Relaxed structures from a DFT study of these cases:
- N on O's site with added H near the interface of amorphous SiO2 on amorphous InGaZnO4 (model 2)
- N on O's site near the interface of amorphous SiO2 on amorphous InGaZnO4 (model 2)

They can include metastable forms and reference structures, such as a clean host or a free molecule. Learned potentials proposed many of the starting structures, and made any amorphous part.

A periodic cell (Ga20HIn20NO149Si35Zn20, charge +3, net moment 1 μB), relaxed in r2SCAN:
246
Lattice="11 0 0 0 11 0 0 0 26.7144" pbc="T T T"
O 6.969 1.484 0.145
In 8.374 5.813 0.09
O 3.477 9.031 0.129
In 10.994 9.023 0.052
Zn 8.997 1.199 0.209
O 7.207 3.977 0.546
Zn 10.715 3.532 0.572
O 6.67 6.926 0.759
Zn 5.851 0.192 0.888
O 6.726 9.489 0.906
O 9.699 10.571 1.026
Ga 2.534 10.492 1.078
Zn 2.648 7.524 1.202
O 9.711 7.821 1.275
Zn 2.336 2.532 1.673
O 3.928 6.201 1.709
O 4.222 0.019 1.775
O 9.559 2.408 1.803
O 1.434 9.16 1.815
O 1.019 4.062 1.979
O 1.608 0.825 2.149
O 9.076 5.335 2.082
In 8.403 9.169 2.239
Zn 10.691 6.573 2.338
Zn 10.562 0.691 2.45
In 7.881 3.431 2.543
In 5.694 6.627 2.596
O 1.468 6.818 2.949
O 3.412 3.244 3.063
In 2.793 5.207 3.168
O 6.6 1.989 3.341
Ga 4.605 10.2 3.415
O 7.448 7.608 3.459
O 9.029 10.758 3.478
O 6.75 5.045 3.64
Ga 1.666 8.564 3.62
In 0.035 3.527 3.718
O 3.575 8.697 3.718
Ga 8.494 5.962 3.819
O 6.418 10.148 3.767
Zn 4.808 2.346 3.97
Zn 1.939 0.782 4.241
O 0.131 1.547 4.204
Ga 7.292 0.676 4.443
O 9.14 4.027 4.357
O 10.05 6.741 4.42
O 3.903 0.553 4.46
O 4.429 6.186 4.467
O 0.951 9.95 4.642
O 1.517 4.595 5.04
Zn 6.931 8.626 5.142
Zn 10.055 10.906 5.155
Ga 5.765 5.102 5.325
Ga 3.748 7.648 5.488
O 8.653 1.243 5.593
O 4.623 3.562 5.612
O 1.83 7.718 5.579
Ga 2.775 3.53 6.003
O 5.064 8.944 5.987
O 8.446 9.505 6.048
In 0.28 6.28 6.052
O 6.2 0.93 6.189
O 2.336 1.723 6.155
O 6.69 6.738 6.153
In 9.02 3.185 6.325
O 7.083 4.233 6.41
Ga 1.161 9.401 6.486
In 4.346 10.998 6.466
O 10.97 10.867 6.9
O 9.618 5.235 7.02
O 3.977 6.632 7.143
Zn 6.1 2.701 7.198
Zn 7.851 0.37 7.269
Ga 0.88 1.402 7.301
O 10.875 2.922 7.297
Ga 7.829 5.805 7.291
O 2.74 9.867 7.282
Zn 5.588 7.686 7.527
O 10.99 8.305 7.578
Ga 9.19 8.863 7.574
O 2.761 3.979 7.783
O 7.992 2.244 8.055
Ga 2.941 5.747 8.336
O 1.087 6.067 8.27
O 8.518 7.333 8.34
O 4.513 0.642 8.542
Zn 10.998 4.432 8.476
Zn 3.34 2.378 8.739
O 8.377 10.117 8.743
O 1.687 1.256 8.954
O 5.436 3.154 8.963
O 7.05 5.494 9.029
O 5.447 8.744 9.046
In 3.603 9.767 9.183
Ga 0.649 7.702 9.359
Ga 8.599 2.689 9.713
O 2.525 7.902 9.749
Ga 8.676 6.191 9.845
O 10.027 1.573 9.949
O 9.424 4.404 9.932
Ga 5.611 4.737 9.873
O 3.861 5.519 9.992
Zn 9.771 10.686 10.045
Ga 0.776 2.03 10.323
In 7.032 9.121 10.259
O 0.138 9.311 10.349
In 5.339 1.495 10.383
O 1.196 3.854 10.484
O 10.499 6.734 10.617
O 3.597 2.567 10.709
O 7.404 2.219 11.071
O 7.909 7.301 11.12
O 3.401 10.595 11.069
Ga 2.914 4.144 11.339
Ga 3.476 7.237 11.271
O 6.01 10.729 11.308
Zn 10.831 4.876 11.391
O 8.631 9.934 11.533
O 5.896 4.858 11.701
In 1.5 10.114 11.727
O 0.806 1.122 11.901
O 5.166 7.936 11.853
In 9.622 8.166 12.224
O 2.627 5.863 12.261
In 7.515 0.493 12.529
Zn 7.067 3.566 12.579
O 2.656 8.435 12.567
In 6.628 6.587 12.685
In 4.416 9.795 12.759
O 2.956 3.477 13.122
O 10.68 3.861 13.134
O 8.223 5.011 13.27
O 6.13 2.115 13.387
Zn 1.337 7.184 13.43
O 0.227 9.125 13.369
O 10.478 6.421 13.493
In 1.423 2.082 13.557
O 8.019 7.931 13.71
Si 9.748 4.986 13.828
O 2.206 10.867 13.795
O 8.856 0.804 13.958
In 3.459 5.141 14.186
O 5.654 10.76 14.154
O 5.311 6.24 14.389
Si 1.039 10.01 14.531
Si 5.607 1.309 14.699
O 2.188 6.536 15.147
O 0.041 0.094 15.166
O 4.112 1.696 15.203
Si 9.422 0.103 15.267
Si 8.146 8.204 15.302
O 1.62 2.777 15.429
O 8.463 3.545 15.569
O 4.091 8.278 15.564
O 8.856 9.613 15.563
N 9.584 4.474 15.717
Si 5.321 7.229 15.717
O 1.543 9.01 15.679
O 6.635 1.693 15.921
H 10.416 3.908 15.942
O 6.653 8.085 15.905
Si 3.067 2.567 16.076
O 9.009 7.045 16.055
Si 2.59 7.851 16.054
O 3.795 4.098 16.168
O 9.129 1.048 16.542
Si 8.034 2.209 16.538
O 5.051 6.251 16.968
Si 9.206 5.821 17.057
O 2.9 1.994 17.544
Si 4.526 4.819 17.479
O 2.603 7.628 17.628
O 7.901 5.311 17.816
O 5.739 3.909 17.979
O 7.996 2.71 18.059
O 10.371 6.095 18.115
O 0.585 0.814 18.397
Si 7.232 4.025 18.584
O 3.479 4.95 18.669
Si 1.853 1.803 18.755
O 1.255 3.227 19.228
Si 2.475 7.98 19.207
O 9.766 9.789 19.263
O 2.881 9.508 19.494
Si 10.73 0.08 19.582
O 0.971 7.569 19.605
Si 10.729 6.555 19.676
O 2.792 1.135 19.889
O 3.454 7.092 20.115
O 7.312 4.1 20.172
Si 3.648 5.503 20.203
O 9.787 1.152 20.366
O 9.561 7.428 20.389
O 0.025 5.179 20.48
Si 2.462 10.687 20.532
Si 9.181 8.998 20.605
O 0.863 10.589 20.645
Si 1.135 3.997 20.654
O 5.118 5.299 20.762
O 7.594 9.049 20.973
O 2.532 4.721 21.055
Si 6.384 4.576 21.427
Si 9.285 0.592 21.814
O 0.849 2.856 21.759
O 9.724 9.977 21.838
O 7.665 0.542 21.912
O 3.111 10.627 21.98
Si 7.13 10.016 22.225
O 5.828 3.307 22.253
O 7.203 5.614 22.317
O 5.54 9.88 22.304
O 9.95 1.495 22.971
Si 4.327 10.659 23.019
Si 0.37 2.257 23.176
O 4.867 1.129 23.41
O 9.519 5.001 23.4
O 8.823 7.444 23.413
Si 8.194 5.943 23.549
Si 5.277 2.667 23.613
O 7.73 9.736 23.718
O 1.324 1.226 24.017
O 3.913 3.388 24.181
O 0.388 3.484 24.214
O 0.867 6.014 24.265
Si 8.799 8.725 24.402
O 3.813 9.937 24.366
Si 10.7 4.903 24.475
O 6.428 2.878 24.751
O 3.152 7.355 24.78
O 10.212 9.304 24.884
O 7.494 5.7 24.956
Si 3.942 8.664 25.338
Si 1.995 6.375 25.365
O 5.525 8.324 25.436
Si 1.167 1.262 25.64
Si 3.422 3.538 25.707
O 8.111 8.223 25.815
O 2.692 4.966 25.911
O 10.181 4.921 26.039
O 10.754 1.83 26.2
O 2.348 2.358 26.249
O 1.488 10.804 26.266
Si 6.333 2.947 26.367
Si 6.671 8.256 26.538
O 1.255 7.153 26.586
O 4.72 3.196 26.676

A periodic cell (Ga20HIn20NO149Si35Zn20, charge +2), relaxed in r2SCAN:
246
Lattice="11 0 0 0 11 0 0 0 26.7144" pbc="T T T"
In 10.994 9.021 0.026
O 6.999 1.467 0.144
In 8.436 5.824 0.11
O 3.515 9.026 0.149
Zn 9.034 1.143 0.22
O 7.254 3.969 0.533
Zn 10.742 3.503 0.589
O 6.725 6.926 0.75
Zn 5.888 0.19 0.94
O 6.77 9.489 0.907
O 9.743 10.517 0.974
Ga 2.547 10.494 1.089
Zn 2.662 7.534 1.223
O 9.723 7.757 1.234
Zn 2.38 2.525 1.705
O 3.958 6.221 1.705
O 4.235 0.026 1.78
O 9.574 2.394 1.804
O 1.439 9.153 1.81
O 1.046 4.057 1.995
O 1.629 0.827 2.145
O 9.099 5.309 2.099
In 8.484 9.185 2.22
Zn 10.72 6.549 2.33
Zn 10.575 0.679 2.422
In 7.898 3.424 2.548
In 5.729 6.643 2.586
O 3.502 3.278 3.026
O 1.486 6.812 2.966
In 2.833 5.213 3.176
O 6.616 1.974 3.33
Ga 4.572 10.231 3.439
O 7.474 7.619 3.459
O 8.955 10.75 3.518
O 6.76 5.051 3.646
Ga 1.638 8.576 3.623
In 0.044 3.535 3.728
O 3.54 8.726 3.728
Ga 8.503 5.965 3.82
O 6.364 10.146 3.783
Zn 4.841 2.356 4.013
Zn 1.929 0.787 4.221
Ga 7.392 0.624 4.348
O 0.168 1.584 4.262
O 9.15 4.033 4.372
O 4.446 6.224 4.444
O 10.061 6.75 4.412
O 3.865 0.594 4.465
O 0.941 9.97 4.644
Zn 10.101 0.024 5.132
O 1.532 4.593 5.075
Zn 6.899 8.652 5.127
Ga 5.758 5.128 5.329
Ga 3.728 7.684 5.461
O 8.617 1.263 5.614
O 4.605 3.606 5.628
O 1.797 7.742 5.587
In 0.283 6.28 6.036
O 5.027 8.978 5.998
Ga 2.778 3.555 6.085
O 8.323 9.524 6.146
O 6.142 0.966 6.229
O 6.674 6.736 6.173
O 2.393 1.739 6.281
In 9.001 3.168 6.333
O 7.074 4.232 6.415
In 4.29 0.063 6.487
Ga 1.125 9.421 6.493
O 10.969 10.886 6.937
O 9.608 5.234 7.011
O 3.946 6.652 7.077
Zn 7.795 0.333 7.234
Zn 6.09 2.706 7.205
Ga 7.811 5.791 7.306
O 2.704 9.898 7.297
Ga 0.897 1.4 7.365
O 10.841 2.89 7.362
Zn 5.552 7.71 7.503
O 10.946 8.317 7.596
Ga 9.135 8.854 7.607
O 2.747 4.031 7.866
O 7.981 2.22 8.092
Ga 2.941 5.834 8.339
O 1.056 6.058 8.273
Zn 10.943 4.459 8.433
O 8.487 7.307 8.368
O 4.473 0.629 8.604
O 8.339 10.102 8.804
Zn 3.322 2.439 8.851
O 5.366 3.166 8.959
O 1.68 1.31 9.05
O 7.129 5.358 9.063
O 5.423 8.682 9.082
In 3.595 9.729 9.175
Ga 0.624 7.693 9.34
Ga 8.618 2.681 9.72
O 2.49 7.873 9.687
Ga 5.598 4.744 9.886
O 4.027 5.753 9.866
Ga 8.682 6.155 9.858
O 9.49 4.37 9.963
O 9.993 1.53 10.101
Zn 9.729 10.646 10.078
In 5.413 1.472 10.328
In 7.002 9.094 10.291
O 0.084 9.267 10.41
Ga 0.737 1.952 10.452
O 10.488 6.719 10.607
O 1.183 3.726 10.841
O 3.71 2.551 10.864
O 7.397 2.21 11.068
O 7.909 7.279 11.129
O 3.397 10.484 11.087
Ga 3.558 7.122 11.189
O 6.006 10.724 11.323
Zn 10.787 4.891 11.475
O 8.609 9.891 11.591
Ga 2.858 3.869 11.694
O 5.873 4.846 11.722
In 1.523 9.985 11.739
O 5.184 7.936 11.93
O 0.873 1.002 12.023
In 9.65 8.131 12.195
O 2.906 5.649 12.282
O 2.564 8.187 12.431
In 7.532 0.482 12.523
Zn 7.067 3.551 12.553
In 6.669 6.561 12.699
In 4.396 9.766 12.802
O 8.232 4.994 13.16
O 10.502 3.67 13.261
O 6.19 2.109 13.45
O 10.555 6.212 13.369
Zn 1.328 7.073 13.417
O 0.248 9.011 13.446
O 2.687 3.381 13.526
In 0.921 2.192 13.651
O 9.014 0.879 13.824
O 8.149 7.845 13.771
O 2.438 10.518 13.798
Si 9.669 4.91 13.943
O 5.769 10.712 14.149
In 3.544 5.156 14.242
O 5.384 6.226 14.428
Si 1.149 9.89 14.525
Si 5.742 1.237 14.735
O 0.185 0.132 14.998
Si 9.53 0.172 15.15
O 2.216 6.522 15.161
O 4.247 1.598 15.293
Si 8.228 8.254 15.337
O 8.877 9.732 15.482
O 8.362 3.649 15.569
O 4.118 8.26 15.572
O 1.629 2.365 15.668
N 9.451 4.673 15.679
Si 5.38 7.241 15.732
O 1.527 8.979 15.798
O 6.797 1.571 15.942
O 6.702 8.118 15.894
Si 2.618 7.825 16.082
Si 3.242 2.46 16.161
O 3.79 4.042 16.2
H 1.076 1.863 16.295
O 9.114 7.259 16.252
O 9.366 1.202 16.392
Si 8.16 2.273 16.484
Si 9.24 5.835 17.016
O 5.083 6.23 16.96
Si 4.59 4.797 17.496
O 2.692 7.575 17.649
O 3.071 1.969 17.655
O 5.816 3.876 17.93
O 7.943 5.354 17.856
O 8.103 2.712 18.029
O 10.42 6.043 18.11
O 0.735 0.84 18.405
Si 7.317 4.021 18.554
O 3.563 4.927 18.699
Si 2.005 1.801 18.866
Si 2.534 7.954 19.217
O 9.855 9.81 19.217
O 1.394 3.226 19.281
O 2.94 9.489 19.486
Si 10.822 0.089 19.565
Si 10.773 6.537 19.637
O 1.029 7.548 19.596
O 2.914 1.103 19.991
O 3.522 7.087 20.134
O 7.346 4.038 20.151
Si 3.724 5.501 20.23
O 9.883 1.17 20.335
O 9.62 7.441 20.345
O 0.091 5.182 20.484
Si 9.247 9.01 20.556
O 0.938 10.585 20.634
Si 2.539 10.633 20.57
Si 1.206 4.019 20.693
O 5.197 5.298 20.768
O 7.658 9.075 20.918
O 2.603 4.742 21.095
Si 6.448 4.53 21.419
Si 9.352 0.604 21.778
O 0.915 2.866 21.779
O 9.792 9.991 21.784
O 7.732 0.555 21.856
O 3.159 10.512 22.02
O 5.857 3.275 22.24
Si 7.205 10.028 22.19
O 7.278 5.548 22.313
O 5.614 9.883 22.291
O 10.004 1.501 22.944
Si 4.395 10.627 23.038
Si 0.421 2.257 23.19
O 4.895 1.118 23.386
O 9.587 5.005 23.408
O 8.819 7.437 23.367
Si 5.312 2.652 23.613
Si 8.246 5.924 23.551
O 7.823 9.759 23.672
O 1.367 1.219 24.019
O 3.952 3.375 24.178
O 0.436 3.479 24.227
O 0.926 6.004 24.269
Si 8.857 8.712 24.368
O 3.897 9.933 24.396
Si 10.755 4.901 24.496
O 6.469 2.858 24.743
O 3.194 7.359 24.785
O 10.297 9.224 24.814
O 7.562 5.691 24.965
Si 2.044 6.374 25.378
O 5.568 8.301 25.446
Si 3.991 8.653 25.369
Si 1.213 1.258 25.649
Si 3.466 3.531 25.711
O 8.148 8.251 25.782
O 2.748 4.964 25.91
O 10.236 4.912 26.054
O 10.794 1.819 26.197
O 2.389 2.358 26.247
O 1.542 10.797 26.252
Si 6.381 2.932 26.365
Si 6.726 8.262 26.538
O 1.294 7.144 26.59
O 4.768 3.189 26.666

A periodic cell (Ga20HIn20NO149Si35Zn20, charge +2), relaxed in r2SCAN:
246
Lattice="11 0 0 0 11 0 0 0 26.7144" pbc="T T T"
In 10.989 9.049 0.038
In 8.414 5.814 0.093
Zn 9.035 1.186 0.234
O 7.003 1.476 0.171
O 3.527 9.037 0.151
O 7.266 3.968 0.544
Zn 10.757 3.539 0.598
O 6.711 6.918 0.749
Zn 5.883 0.176 0.913
O 6.774 9.486 0.908
O 9.739 10.562 0.99
Ga 2.559 10.502 1.079
Zn 2.662 7.542 1.211
O 9.739 7.827 1.282
Zn 2.39 2.555 1.695
O 3.96 6.239 1.715
O 4.237 0.052 1.78
O 9.6 2.437 1.841
O 1.456 9.17 1.812
O 1.061 4.083 2.005
O 1.629 0.85 2.127
O 9.103 5.354 2.101
In 8.489 9.252 2.241
Zn 10.723 6.589 2.337
Zn 10.582 0.718 2.427
In 7.923 3.472 2.578
In 5.731 6.683 2.59
O 1.491 6.83 2.972
O 3.487 3.293 3.053
In 2.837 5.237 3.186
O 6.641 2.047 3.387
O 7.48 7.675 3.449
Ga 4.597 10.271 3.442
O 8.97 10.832 3.546
O 6.782 5.103 3.648
Ga 1.66 8.587 3.618
In 0.063 3.561 3.742
O 3.566 8.762 3.726
Ga 8.519 6.024 3.827
O 6.391 10.223 3.78
Zn 4.856 2.406 4.019
Zn 1.959 0.772 4.142
O 0.248 1.624 4.317
Ga 7.41 0.703 4.415
O 9.19 4.091 4.407
O 4.463 6.262 4.447
O 10.066 6.809 4.44
O 3.87 0.633 4.47
O 0.967 9.988 4.628
Zn 10.12 0.092 5.141
O 1.548 4.623 5.1
Zn 6.932 8.721 5.103
Ga 5.786 5.18 5.327
Ga 3.757 7.729 5.457
O 4.629 3.663 5.639
O 1.829 7.755 5.597
O 8.67 1.367 5.667
O 5.05 9.041 5.984
Ga 2.818 3.619 6.088
In 0.249 6.319 6.094
O 6.726 6.808 6.132
O 8.332 9.601 6.139
O 6.187 1.01 6.234
O 2.534 1.803 6.435
In 9.082 3.28 6.418
O 7.094 4.292 6.406
In 4.315 0.108 6.486
Ga 1.149 9.429 6.466
O 10.998 10.898 6.925
O 9.607 5.301 7.093
O 4.044 6.7 7.072
Zn 6.157 2.759 7.199
Zn 7.854 0.444 7.272
Ga 7.833 5.862 7.286
O 2.713 9.924 7.298
Ga 0.948 1.381 7.355
O 10.947 2.923 7.381
Zn 5.641 7.793 7.467
O 10.932 8.328 7.543
Ga 9.141 8.919 7.592
O 2.738 4.149 7.89
O 8.046 2.348 8.154
O 1.107 6.14 8.24
Zn 0.748 4.246 8.443
Ga 3.003 6.04 8.374
O 8.432 7.42 8.413
O 4.505 0.612 8.596
Zn 3.361 2.42 8.747
O 8.373 10.191 8.794
O 5.384 3.154 8.936
O 7.106 5.425 9.013
O 1.676 1.344 9.065
O 5.442 8.682 9.086
In 3.615 9.73 9.17
Ga 0.617 7.754 9.302
O 2.537 7.826 9.625
Ga 8.568 2.75 9.846
Ga 5.616 4.739 9.837
O 4.013 5.704 9.927
Ga 8.658 6.183 9.855
Zn 9.759 10.706 10.088
O 9.969 1.607 10.154
In 7.063 9.108 10.232
O 0.19 9.381 10.271
In 5.346 1.425 10.361
Ga 0.727 1.991 10.463
O 9.148 4.445 10.534
O 1.167 3.847 10.556
O 10.482 6.799 10.557
O 3.666 2.592 10.751
O 7.301 2.146 11.103
O 3.413 10.529 11.07
Ga 3.528 7.139 11.205
O 7.875 7.272 11.155
O 6.006 10.658 11.323
Zn 10.885 4.992 11.437
Ga 2.861 3.972 11.539
O 8.652 9.869 11.575
O 5.904 4.86 11.694
In 1.514 10.059 11.72
O 5.129 7.933 11.925
O 0.898 1.067 12.02
H 8.632 4.649 12.063
In 9.612 8.095 12.234
O 2.768 5.713 12.269
O 2.561 8.265 12.397
In 7.482 0.414 12.556
Zn 6.798 3.442 12.581
In 6.565 6.605 12.678
In 4.354 9.755 12.811
O 8.359 4.749 13.038
O 2.826 3.35 13.3
O 10.713 3.603 13.279
O 10.563 6.134 13.302
Zn 1.367 7.063 13.381
O 0.232 8.945 13.401
O 6.055 2.002 13.464
O 8.928 0.86 13.849
In 1.135 2.081 13.759
O 8.121 7.693 13.774
O 2.352 10.545 13.783
Si 9.831 4.77 13.948
O 5.727 10.634 14.181
In 3.474 5.036 14.264
O 5.344 6.147 14.398
Si 1.09 9.848 14.512
Si 5.653 1.161 14.792
O 0.107 0.048 14.981
O 2.186 6.468 15.135
Si 9.473 0.122 15.15
O 4.174 1.496 15.342
Si 8.198 8.173 15.333
O 8.817 9.658 15.398
O 8.361 3.576 15.52
O 4.094 8.189 15.535
O 1.657 2.518 15.624
N 9.402 4.643 15.633
Si 5.346 7.16 15.713
O 1.508 8.915 15.749
O 6.741 1.557 15.946
O 6.672 8.034 15.871
Si 2.596 7.769 16.065
Si 3.137 2.41 16.17
O 3.845 3.973 16.181
O 9.117 7.215 16.247
O 9.27 1.089 16.423
Si 8.128 2.219 16.483
O 5.068 6.169 16.949
Si 9.227 5.786 17.006
Si 4.579 4.726 17.484
O 2.674 7.549 17.633
O 3.058 1.943 17.686
O 7.915 5.319 17.819
O 8.101 2.697 18.016
O 5.806 3.834 17.969
O 10.392 5.986 18.111
O 0.674 0.749 18.42
Si 7.309 3.994 18.557
O 3.537 4.88 18.673
Si 1.925 1.75 18.818
Si 2.507 7.917 19.209
O 1.307 3.172 19.259
O 9.793 9.756 19.252
O 2.925 9.444 19.498
Si 10.788 0.02 19.587
Si 10.749 6.495 19.638
O 0.993 7.518 19.564
O 2.813 1.073 19.989
O 3.477 7.027 20.123
O 7.364 4.038 20.153
Si 3.697 5.441 20.206
O 9.867 1.11 20.373
O 9.594 7.386 20.363
O 0.079 5.152 20.491
Si 9.213 8.953 20.592
Si 2.493 10.598 20.566
Si 1.176 3.963 20.669
O 5.175 5.254 20.75
O 0.896 10.478 20.651
O 7.625 9.016 20.965
O 2.588 4.663 21.067
Si 6.443 4.524 21.409
Si 9.337 0.552 21.811
O 0.875 2.835 21.78
O 9.755 9.932 21.829
O 7.715 0.514 21.888
O 3.133 10.506 22.016
Si 7.178 9.992 22.219
O 5.88 3.271 22.253
O 7.259 5.563 22.299
O 5.586 9.866 22.308
O 9.988 1.455 22.978
Si 4.367 10.628 23.031
Si 0.396 2.238 23.195
O 4.874 1.119 23.38
O 9.569 4.996 23.405
O 8.825 7.425 23.383
Si 8.229 5.918 23.542
Si 5.315 2.645 23.615
O 7.78 9.726 23.711
O 1.361 1.222 24.034
O 3.963 3.384 24.186
O 0.41 3.468 24.228
O 0.919 5.998 24.271
Si 8.849 8.7 24.382
O 3.88 9.942 24.402
Si 10.742 4.897 24.488
O 6.465 2.834 24.758
O 3.191 7.362 24.795
O 10.279 9.238 24.831
O 7.535 5.673 24.951
Si 2.035 6.378 25.379
O 5.571 8.312 25.447
Si 3.991 8.661 25.366
Si 1.212 1.273 25.659
Si 3.472 3.543 25.714
O 8.158 8.211 25.802
O 2.744 4.971 25.916
O 10.224 4.923 26.05
O 10.803 1.843 26.228
O 2.397 2.367 26.255
O 1.535 10.807 26.259
Si 6.381 2.936 26.378
Si 6.727 8.257 26.542
O 1.285 7.152 26.591
O 4.771 3.208 26.681

A periodic cell (Ga20HIn20NO149Si35Zn20, charge +2), relaxed in r2SCAN:
246
Lattice="11 0 0 0 11 0 0 0 26.7144" pbc="T T T"
In 10.986 9.038 0.022
In 8.432 5.843 0.105
O 3.509 9.036 0.145
Zn 9.033 1.164 0.217
O 7.001 1.487 0.153
O 7.25 3.986 0.534
Zn 10.749 3.523 0.567
O 6.715 6.936 0.755
Zn 5.881 0.2 0.92
O 6.755 9.498 0.905
O 9.734 10.538 0.977
Ga 2.545 10.502 1.081
Zn 2.652 7.544 1.21
O 9.716 7.782 1.236
Zn 2.383 2.532 1.69
O 3.944 6.232 1.706
O 4.232 0.039 1.772
O 9.591 2.426 1.82
O 1.435 9.164 1.806
O 1.055 4.074 1.976
O 1.629 0.836 2.144
O 9.097 5.329 2.095
In 8.471 9.205 2.215
Zn 10.712 6.576 2.326
Zn 10.578 0.684 2.415
In 7.89 3.444 2.54
In 5.713 6.663 2.584
O 3.48 3.279 3.041
O 1.473 6.826 2.975
In 2.814 5.218 3.163
O 6.618 1.992 3.332
Ga 4.571 10.242 3.429
O 7.461 7.638 3.454
O 8.948 10.765 3.52
O 6.75 5.069 3.636
Ga 1.638 8.591 3.616
In 0.013 3.528 3.675
O 3.538 8.736 3.727
Ga 8.494 5.988 3.809
O 6.36 10.163 3.785
Zn 4.841 2.366 4
Zn 1.928 0.8 4.215
O 0.166 1.594 4.259
Ga 7.388 0.642 4.353
O 9.146 4.059 4.368
O 4.43 6.23 4.45
O 10.042 6.786 4.408
O 3.865 0.605 4.459
O 0.945 9.979 4.644
Zn 10.096 0.041 5.125
O 1.516 4.597 5.051
Zn 6.903 8.671 5.125
Ga 5.755 5.139 5.317
Ga 3.722 7.691 5.464
O 8.619 1.289 5.613
O 4.606 3.613 5.622
O 1.792 7.748 5.598
Ga 2.768 3.552 6.043
In 0.285 6.272 5.997
O 5.021 8.989 5.992
O 6.147 0.978 6.222
O 6.666 6.759 6.156
O 8.32 9.551 6.152
O 2.382 1.742 6.279
In 9.01 3.193 6.328
O 7.082 4.257 6.401
In 4.296 0.065 6.471
Ga 1.125 9.44 6.492
O 10.957 10.903 6.928
O 9.623 5.261 7.005
O 3.943 6.674 7.1
Zn 7.801 0.363 7.236
Zn 6.096 2.724 7.186
Ga 7.819 5.824 7.276
O 2.704 9.911 7.299
Ga 0.877 1.418 7.365
O 10.843 2.921 7.362
Zn 5.557 7.732 7.497
O 10.96 8.364 7.628
Ga 9.148 8.896 7.612
O 2.724 4.027 7.826
O 7.99 2.255 8.092
Ga 2.94 5.802 8.32
O 1.076 6.095 8.311
O 8.5 7.334 8.336
Zn 10.957 4.485 8.44
O 4.463 0.667 8.579
Zn 3.295 2.423 8.786
O 8.339 10.13 8.815
O 5.38 3.198 8.931
O 7.096 5.429 9.03
O 1.638 1.318 9.057
O 5.405 8.722 9.063
In 3.591 9.785 9.181
Ga 0.636 7.74 9.341
Ga 8.594 2.734 9.73
Ga 8.664 6.195 9.828
O 2.465 7.989 9.804
Ga 5.59 4.772 9.855
O 3.965 5.732 9.898
O 9.47 4.436 9.962
O 9.977 1.608 10.136
Zn 9.7 10.735 10.089
In 5.374 1.518 10.322
In 6.971 9.127 10.29
Ga 0.734 2.005 10.477
O 0.04 9.326 10.453
O 10.489 6.805 10.604
O 3.654 2.611 10.76
O 1.144 3.803 10.788
O 7.362 2.23 11.063
O 7.924 7.327 11.098
O 3.421 10.566 11.1
Ga 3.584 7.175 11.222
O 5.984 10.76 11.301
Zn 10.822 5.023 11.426
Ga 2.858 4 11.565
O 8.564 9.97 11.601
O 5.89 4.873 11.688
In 1.559 9.994 11.715
O 5.267 7.941 11.877
O 0.867 1.002 12.003
In 9.668 8.257 12.091
O 2.834 5.752 12.295
O 2.711 8.308 12.538
In 7.466 0.514 12.556
Zn 7.011 3.548 12.558
In 6.741 6.537 12.683
In 4.446 9.752 12.775
O 8.33 4.856 13.12
O 2.891 3.365 13.318
O 10.808 5.716 13.32
Zn 1.421 6.991 13.412
O 0.291 8.838 13.441
O 6.154 2.12 13.479
O 10.379 3.173 13.535
H 9.764 2.393 13.618
In 1.48 1.828 13.747
O 8.316 7.704 13.716
O 2.295 10.645 13.812
O 8.957 0.937 13.87
Si 9.717 4.66 13.981
O 5.776 10.723 14.13
In 3.57 5.053 14.259
O 5.407 6.166 14.361
Si 1.092 9.815 14.534
Si 5.705 1.243 14.773
O 0.092 10.993 15.008
Si 9.478 0.146 15.174
O 2.281 6.471 15.167
O 4.213 1.548 15.315
Si 8.294 8.17 15.278
O 8.807 9.693 15.371
O 4.176 8.217 15.535
O 1.717 2.504 15.604
O 8.356 3.595 15.607
N 9.445 4.623 15.709
Si 5.418 7.171 15.673
O 6.755 8.029 15.764
O 1.592 8.924 15.763
O 6.756 1.571 15.978
Si 2.687 7.782 16.075
Si 3.19 2.449 16.186
O 3.898 4.003 16.195
O 9.177 7.228 16.244
O 9.279 1.098 16.454
Si 8.135 2.228 16.543
O 5.151 6.191 16.922
Si 9.27 5.802 17.027
Si 4.633 4.771 17.49
O 2.768 7.585 17.648
O 3.105 1.975 17.698
O 7.966 5.343 17.867
O 5.843 3.873 18.004
O 8.113 2.695 18.077
O 10.439 6.019 18.122
O 0.71 0.781 18.413
Si 7.348 4.021 18.595
O 3.574 4.949 18.661
Si 1.957 1.782 18.82
Si 2.554 7.955 19.215
O 9.819 9.787 19.237
O 1.338 3.206 19.254
O 1.03 7.57 19.542
O 2.971 9.483 19.504
Si 10.815 0.049 19.573
Si 10.796 6.537 19.64
O 2.835 1.108 20
O 7.402 4.059 20.192
Si 3.729 5.477 20.205
O 3.492 7.062 20.16
O 9.892 1.14 20.355
O 9.637 7.421 20.367
O 0.138 5.199 20.501
Si 9.238 8.984 20.579
O 0.919 10.501 20.638
Si 2.517 10.63 20.568
Si 1.215 3.993 20.668
O 5.212 5.29 20.731
O 7.648 9.041 20.944
O 2.638 4.67 21.063
Si 6.453 4.546 21.422
Si 9.349 0.583 21.789
O 0.899 2.864 21.776
O 9.773 9.966 21.814
O 7.726 0.54 21.859
O 3.141 10.534 22.024
O 5.862 3.292 22.245
Si 7.19 10.018 22.193
O 7.244 5.585 22.331
O 5.598 9.887 22.287
O 9.995 1.486 22.958
Si 4.383 10.64 23.029
Si 0.407 2.257 23.182
O 4.894 1.127 23.387
O 9.563 5.009 23.405
O 8.826 7.445 23.384
Si 5.311 2.66 23.609
Si 8.231 5.94 23.556
O 7.789 9.755 23.688
O 1.363 1.23 24.02
O 3.951 3.385 24.179
O 0.414 3.479 24.224
O 0.914 6.008 24.261
Si 8.844 8.727 24.374
O 3.893 9.948 24.397
Si 10.741 4.906 24.482
O 6.464 2.866 24.746
O 3.18 7.37 24.782
O 10.278 9.257 24.821
O 7.548 5.705 24.971
Si 2.031 6.382 25.37
O 5.557 8.302 25.445
Si 3.982 8.664 25.36
Si 1.208 1.269 25.645
Si 3.462 3.543 25.707
O 8.143 8.257 25.792
O 2.739 4.975 25.907
O 10.227 4.928 26.045
O 10.792 1.83 26.206
O 2.386 2.368 26.247
O 1.533 10.808 26.252
Si 6.375 2.948 26.365
Si 6.715 8.269 26.537
O 1.28 7.152 26.585
O 4.762 3.205 26.67
